Relaxed surfaces of Rh5ZnCo4 (P4/mmm)

Miller indices refer to the conventional cell with roughly a = 2.7 Å, c = 17.9 Å. A slab's termination, or an adsorbate's site, needn't be the most stable one. Unless it was free, the lattice is the bulk crystal's, which may come from another functional.

A (001) slab (8 Co, 10 Rh and 2 Zn atoms, net moment 25.9 μB), relaxed in r2SCAN:
20
Lattice="2.7411 0 0 0 5.4822 0 0 0 31.4913" pbc="T T F"
Zn 1.371 4.112 7.368
Rh 0 0.049 8.97
Rh 0 2.692 8.97
Co 1.371 1.371 10.638
Co 1.371 4.112 10.557
Rh 0 2.751 12.333
Rh 0 5.472 12.333
Co 1.371 1.371 14.026
Co 1.371 4.112 14.04
Rh 0 0 15.746
Rh 0 2.741 15.746
Co 1.371 1.371 17.452
Co 1.371 4.112 17.466
Rh 0 0.01 19.158
Rh 0 2.731 19.158
Co 1.371 1.371 20.935
Co 1.371 4.112 20.853
Rh 0 2.79 22.521
Rh 0 5.433 22.521
Zn 1.371 1.371 24.123

A (001) slab with N added as an adsorbate (24 Co, 1 N, 30 Rh and 6 Zn atoms, net moment 75.4 μB), relaxed in r2SCAN with the first 33 atoms held:
61
Lattice="2.7411 5.4822 0 -5.4822 5.4822 0 0 0 31.4913" pbc="T T F"
Zn -4.112 4.112 6.118
Zn -1.371 4.112 6.118
Zn 1.371 4.112 6.118
Rh 0 0.049 7.72
Rh 0 2.692 7.72
Rh -2.741 5.531 7.72
Rh 0 5.531 7.72
Rh -2.741 8.175 7.72
Rh 0 8.175 7.72
Co -4.112 4.112 9.307
Co -1.371 4.112 9.307
Co 1.371 4.112 9.307
Co -1.371 1.371 9.388
Co -4.112 6.853 9.388
Co -1.371 6.853 9.388
Rh -2.741 2.751 11.083
Rh 0 2.751 11.083
Rh -2.741 5.472 11.083
Rh 0 5.472 11.083
Rh -2.741 8.234 11.083
Rh -2.741 10.954 11.083
Co -1.371 1.371 12.776
Co -4.112 4.112 12.79
Co -1.371 4.112 12.79
Co 1.371 4.112 12.79
Co -4.112 6.853 12.776
Co -1.371 6.853 12.776
Rh 0 0 14.496
Rh -2.741 2.741 14.496
Rh 0 2.741 14.496
Rh -2.741 5.482 14.496
Rh 0 5.482 14.496
Rh -2.741 8.223 14.496
Co -1.371 1.371 16.188
Co -4.112 4.112 16.218
Co -1.406 4.149 16.207
Co 1.406 4.074 16.207
Co -4.056 6.842 16.21
Co -1.427 6.863 16.21
Rh -0.006 0.007 17.92
Rh -0.01 2.739 17.868
Rh 0.01 5.484 17.868
Rh 0.006 8.217 17.92
Rh -2.736 5.489 17.97
Rh -2.746 8.216 17.97
Co -4.112 4.112 19.563
Co -1.273 4.12 19.627
Co 1.273 4.103 19.627
Co -1.371 1.371 19.669
Co -1.299 6.781 19.661
Co -4.183 6.924 19.661
Rh -0.019 2.768 21.337
Rh -2.723 5.509 21.35
Rh 0.019 5.456 21.337
Rh -2.759 8.197 21.35
Rh -2.698 2.743 21.38
N -4.112 4.112 21.394
Rh 2.698 5.48 21.38
Zn -1.371 1.371 23.024
Zn -1.343 6.783 22.99
Zn -4.14 6.922 22.99

A (001) slab (24 Co, 30 Rh and 6 Zn atoms, net moment 77.7 μB), relaxed in r2SCAN with the first 33 atoms held:
60
Lattice="2.7411 5.4822 0 -5.4822 5.4822 0 0 0 31.4913" pbc="T T F"
Zn -4.112 4.112 6.118
Zn -1.371 4.112 6.118
Zn 1.371 4.112 6.118
Rh 0 0.049 7.72
Rh 0 2.692 7.72
Rh -2.741 5.531 7.72
Rh 0 5.531 7.72
Rh -2.741 8.175 7.72
Rh 0 8.175 7.72
Co -4.112 4.112 9.307
Co -1.371 4.112 9.307
Co 1.371 4.112 9.307
Co -1.371 1.371 9.388
Co -4.112 6.853 9.388
Co -1.371 6.853 9.388
Rh -2.741 2.751 11.083
Rh 0 2.751 11.083
Rh -2.741 5.472 11.083
Rh 0 5.472 11.083
Rh -2.741 8.234 11.083
Rh -2.741 10.954 11.083
Co -1.371 1.371 12.776
Co -4.112 4.112 12.79
Co -1.371 4.112 12.79
Co 1.371 4.112 12.79
Co -4.112 6.853 12.776
Co -1.371 6.853 12.776
Rh 0 0 14.496
Rh -2.741 2.741 14.496
Rh 0 2.741 14.496
Rh -2.741 5.482 14.496
Rh 0 5.482 14.496
Rh -2.741 8.223 14.496
Co -1.371 1.371 16.183
Co -4.112 4.112 16.229
Co -1.402 4.148 16.21
Co 1.402 4.075 16.21
Co -4.048 6.844 16.211
Co -1.434 6.862 16.211
Rh -2.732 2.733 17.9
Rh -0.007 2.727 17.853
Rh 0.007 5.496 17.853
Rh 2.732 5.49 17.9
Rh -2.735 5.494 17.965
Rh -2.748 8.212 17.965
Co -4.112 4.112 19.59
Co -1.276 4.103 19.593
Co 1.276 4.12 19.593
Co -1.371 1.371 19.692
Co -1.294 6.829 19.681
Co -4.188 6.877 19.681
Rh -2.732 5.442 21.208
Rh -2.75 8.264 21.208
Rh -2.731 2.804 21.271
Rh -0.005 2.793 21.321
Rh 0.005 5.43 21.321
Rh -2.751 10.902 21.271
Zn -1.371 1.371 22.892
Zn -4.085 6.828 22.852
Zn -1.397 6.878 22.852

A (001) slab with N added as an adsorbate (24 Co, 1 N, 30 Rh and 6 Zn atoms, net moment 75.3 μB), relaxed in r2SCAN with the first 33 atoms held:
61
Lattice="2.7411 5.4822 0 -5.4822 5.4822 0 0 0 31.4913" pbc="T T F"
Zn -4.112 4.112 6.118
Zn -1.371 4.112 6.118
Zn 1.371 4.112 6.118
Rh 0 0.049 7.72
Rh 0 2.692 7.72
Rh -2.741 5.531 7.72
Rh 0 5.531 7.72
Rh -2.741 8.175 7.72
Rh 0 8.175 7.72
Co -4.112 4.112 9.307
Co -1.371 4.112 9.307
Co 1.371 4.112 9.307
Co -1.371 1.371 9.388
Co -4.112 6.853 9.388
Co -1.371 6.853 9.388
Rh -2.741 2.751 11.083
Rh 0 2.751 11.083
Rh -2.741 5.472 11.083
Rh 0 5.472 11.083
Rh -2.741 8.234 11.083
Rh -2.741 10.954 11.083
Co -1.371 1.371 12.776
Co -4.112 4.112 12.79
Co -1.371 4.112 12.79
Co 1.371 4.112 12.79
Co -4.112 6.853 12.776
Co -1.371 6.853 12.776
Rh 0 0 14.496
Rh -2.741 2.741 14.496
Rh 0 2.741 14.496
Rh -2.741 5.482 14.496
Rh 0 5.482 14.496
Rh -2.741 8.223 14.496
Co -1.378 1.457 16.208
Co -1.38 4.047 16.218
Co 1.366 4.037 16.207
Co -4.099 6.926 16.201
Co -1.366 6.914 16.214
Co -1.35 9.503 16.22
Rh 0.013 5.482 17.84
Rh -2.737 10.957 17.803
Rh -2.745 5.48 17.852
Rh -2.728 2.733 18.034
Rh 0.005 2.741 17.995
Rh -2.747 8.219 18.008
Co -4.147 4.227 19.623
Co -1.346 4.218 19.578
Co 1.4 4.231 19.626
Co -4.186 6.712 19.643
Co 1.469 6.696 19.644
Co -1.383 6.763 19.602
Rh -2.754 8.214 21.143
Rh -0.003 8.194 21.22
Rh 0.04 2.739 21.294
N -1.365 4.125 21.411
Rh -2.778 5.481 21.432
Rh 0.027 5.51 21.426
Rh -2.726 10.918 21.402
Zn -1.403 7.06 22.935
Zn -1.338 1.406 22.979
Zn -4.085 6.98 22.978
